Relaxed structures: HfSi2 on InGaP2(110)

The contact is strained to fit the semiconductor's face, in one or more orientations, and the learned potential PET-MAD chose the terminations. DFT then relaxed each cell, with the semiconductor's middle held.

A periodic cell with two interfaces (Ga24Hf27In28P52Si40), relaxed in r2SCAN:
171
Lattice="8.0041 5.7136 0 -8.0041 5.7136 0 4.1082 2.0272 38.4924" pbc="T T T"
In -2.001 2.857 0
In 2.001 2.857 0
P -4.002 4.406 0
P 0 4.406 0
P 4.002 4.406 0
In -2.001 8.57 0
In 2.001 8.57 0
P 0 10.119 0
Ga -4.002 5.714 2.001
Ga 0 5.714 2.001
Ga 4.002 5.714 2.001
Ga 8.004 5.714 2.001
P -6.003 7.021 2.001
P -2.001 7.021 2.001
P 2.001 7.021 2.001
P 6.003 7.021 2.001
In -2.001 2.857 4.002
In 2.001 2.857 4.002
P -4.002 4.406 4.002
P 0 4.406 4.002
P 4.002 4.406 4.002
In -2.001 8.57 4.002
In 2.001 8.57 4.002
P 0 10.119 4.002
P 2.001 1.308 6.003
Ga -4.002 5.714 6.003
Ga 0 5.714 6.003
Ga 4.002 5.714 6.003
Ga 8.004 5.714 6.003
P -2.001 7.021 6.003
P 2.001 7.021 6.003
P 6.003 7.021 6.003
P 4.018 4.354 7.921
In 1.985 2.85 8.029
In -2.007 2.865 8.011
P -4.01 4.419 8.008
P -0.011 4.4 8.02
In -1.976 8.551 8.045
In 1.992 8.591 7.972
P -0.004 10.139 8.012
Ga 3.983 5.649 9.874
P 1.978 6.911 9.855
Ga -3.996 5.772 9.978
Ga 8.065 5.784 9.967
P 2.01 1.407 10.096
Ga -0.07 5.66 10.059
P 5.988 7.003 10.074
P -1.987 7.056 10.071
In 2.204 8.488 11.736
P 4.03 4.286 11.799
P -4.036 4.546 12.007
P 0.176 10.164 12.023
In -2.027 3.033 12.131
P -0.041 4.629 12.219
In 1.788 2.751 12.339
Hf 6.005 5.756 12.543
In -2.273 7.809 12.534
Si 1.152 11.638 13.59
Si 1.258 7.739 14.004
Hf 3.937 3.953 14.348
Hf -4.15 5.92 14.285
Hf 3.929 7.824 14.375
Hf -0.6 5.93 14.537
Hf 7.394 7.758 14.618
Hf -0.61 9.639 14.659
Si 2.096 5.855 15.239
Si 5.521 5.868 15.242
Si 2.079 9.727 15.241
Si 2.083 2.095 15.256
Si -2.494 4.043 15.311
Si -2.532 7.776 15.432
Si -0.41 4.006 16.405
Si 7.594 5.88 16.482
Si -0.433 7.767 16.513
Si -5.148 5.901 16.836
Si 2.847 7.78 16.843
Si 2.841 3.946 16.857
Hf 5.528 7.812 17.427
Hf 5.529 3.985 17.472
Hf -2.466 5.885 17.479
Hf 0.98 2.087 17.808
Hf 0.993 5.878 17.804
Hf 0.999 9.696 17.814
Si 3.69 5.894 18.438
Si -4.318 7.792 18.442
Si 3.683 9.701 18.45
Si -1.019 3.986 18.753
Si 6.945 5.902 18.772
Si -1.052 7.784 18.811
Si 1.188 3.983 19.695
Si 1.194 7.784 19.712
Si 1.154 11.617 19.735
Si 4.451 3.987 20.025
Si 4.445 7.801 20.038
Si -3.55 5.875 20.061
Hf -0.867 5.872 20.706
Hf 7.129 7.797 20.703
Hf -0.841 9.706 20.667
Hf 2.6 2.077 21.012
Hf 2.611 5.884 21.011
Hf 2.592 9.722 21.05
Si 5.286 5.857 21.639
Si -2.722 7.811 21.631
Si 5.264 9.685 21.649
Si 0.557 3.968 22.013
Si 0.586 7.774 22.002
Si 8.526 5.923 22.084
Si 2.675 3.96 23.018
Si 6.066 3.979 23.166
Si 2.653 7.774 23.232
Si 2.629 11.675 23.158
Si -1.935 5.956 23.274
Si 6.038 7.71 23.268
Hf 0.767 9.658 23.833
Hf 0.776 5.862 23.864
Hf 8.724 7.854 23.971
Hf 4.214 5.797 24.146
Hf -3.729 7.845 24.186
Hf 4.189 9.768 24.168
Si -1.102 3.999 24.477
Si -0.984 7.832 24.854
In 2.415 3.923 25.861
In 6.262 4.494 26.037
Hf 2.272 7.741 25.954
Hf 5.9 7.724 25.972
In 2.144 10.682 26.341
P 8.186 6.616 26.363
P 0.01 6.452 26.476
P -3.941 6.598 26.504
In -2.085 4.965 26.789
P 4.028 6.163 26.865
P 2.132 3.407 28.401
P -1.89 9.107 28.401
Ga 8.279 7.69 28.499
Ga -3.898 7.805 28.542
Ga 0.056 7.776 28.525
P 2.087 9.046 28.45
Ga 4.08 7.734 28.627
P 6.166 8.911 28.574
In 2.108 4.87 30.45
In 6.124 4.866 30.445
P 0.119 6.434 30.486
P 8.119 6.419 30.496
In 2.114 10.605 30.497
In 6.122 10.617 30.518
P 4.114 12.148 30.488
P 4.111 6.402 30.561
P 2.107 3.335 32.489
Ga -3.896 7.741 32.489
Ga 0.106 7.741 32.489
Ga 4.108 7.741 32.489
Ga 8.11 7.741 32.489
P -1.895 9.048 32.489
P 2.107 9.048 32.489
P 6.109 9.048 32.489
In 2.107 4.884 34.49
In 6.109 4.884 34.49
P 0.106 6.433 34.49
P 4.108 6.433 34.49
P 8.11 6.433 34.49
In 2.107 10.597 34.49
In 6.109 10.597 34.49
P 4.108 12.147 34.49
P 2.107 3.335 36.491
Ga -3.896 7.741 36.491
Ga 0.106 7.741 36.491
Ga 4.108 7.741 36.491
Ga 8.11 7.741 36.491
P -1.895 9.048 36.491
P 2.107 9.048 36.491
P 6.109 9.048 36.491
